Relaxed structures: WSi2N4 on BiBrTe

In the stack, the two sheets are strained by up to about 3% to share a cell.

The stack (Bi4Br4N36Si18Te4W9), relaxed in r2SCAN+rVV10:
75
Lattice="8.6231 0 0 -4.3116 7.4678 0 0 0 28.066" pbc="T T F"
Br -0.001 2.488 7.01
Br 4.312 2.49 7.01
Br -2.157 6.223 7.01
Br 2.156 6.224 7.01
Bi 0 0 8.83
Bi 4.311 0.001 8.829
Bi 2.156 3.733 8.829
Bi 6.466 3.733 8.83
Te 2.158 1.246 10.566
Te 6.464 1.245 10.568
Te 0.001 4.979 10.57
Te 4.31 4.976 10.568
N 1.746 0.999 14.098
N 4.621 1 14.084
N 7.498 0.999 14.092
N 0.311 3.487 14.087
N 3.184 3.488 14.084
N 6.059 3.489 14.083
N -1.128 5.98 14.087
N 1.748 5.979 14.083
N 4.623 5.98 14.092
Si 0.31 1.83 14.592
Si 3.185 1.83 14.588
Si 6.059 1.83 14.585
Si -1.127 4.319 14.585
Si 1.748 4.319 14.586
Si 4.622 4.319 14.585
Si -2.564 6.808 14.592
Si 0.31 6.808 14.586
Si 3.185 6.808 14.589
N 0.309 1.83 16.322
N 3.185 1.83 16.32
N 6.058 1.83 16.318
N -1.128 4.319 16.318
N 1.747 4.319 16.318
N 4.621 4.319 16.318
N -2.564 6.808 16.322
N 0.31 6.808 16.318
N 3.183 6.808 16.32
W 0.309 0.17 17.582
W 3.184 0.17 17.581
W 6.058 0.17 17.581
W -1.128 2.659 17.581
W 1.747 2.659 17.581
W 4.621 2.659 17.581
W -2.565 5.148 17.581
W 0.309 5.148 17.581
W 3.184 5.148 17.581
N 0.31 1.83 18.844
N 3.184 1.83 18.843
N 6.059 1.83 18.843
N -1.127 4.319 18.843
N 1.747 4.319 18.843
N 4.621 4.319 18.843
N -2.564 6.808 18.844
N 0.31 6.808 18.843
N 3.184 6.808 18.843
Si 0.311 1.83 20.576
Si 3.185 1.83 20.576
Si 6.059 1.83 20.576
Si -1.127 4.319 20.576
Si 1.748 4.319 20.576
Si 4.622 4.319 20.576
Si -2.564 6.808 20.576
Si 0.311 6.808 20.576
Si 3.185 6.808 20.576
N 1.748 1 21.075
N 4.622 1 21.075
N 7.496 1 21.075
N 0.31 3.489 21.075
N 3.185 3.489 21.075
N 6.059 3.489 21.075
N -1.127 5.978 21.075
N 1.748 5.978 21.076
N 4.622 5.978 21.075
